Relaxed crystal structures

Fe3Ni4 (I4/mmm), relaxed in r2SCAN:
{"group": "I4/mmm", "cell": {"a": 2.864, "c": 19.102}, "sites": [["Fe", "2a", 0, 0, 0], ["Fe", "4e", 0, 0, 0.2892], ["Ni", "4e", 0, 0, 0.1429], ["Ni", "4e", 0, 0, 0.4316]]}

Fe3Te4 (R-3), relaxed in r2SCAN:
{"group": "R-3", "cell": {"a": 10.032, "c": 11.253}, "sites": [["Fe", "18f", 0.0079, 0.1465, 0.3955], ["Te", "6c", 0, 0, 0.2019], ["Te", "18f", 0.0155, 0.3687, 0.2494]]}
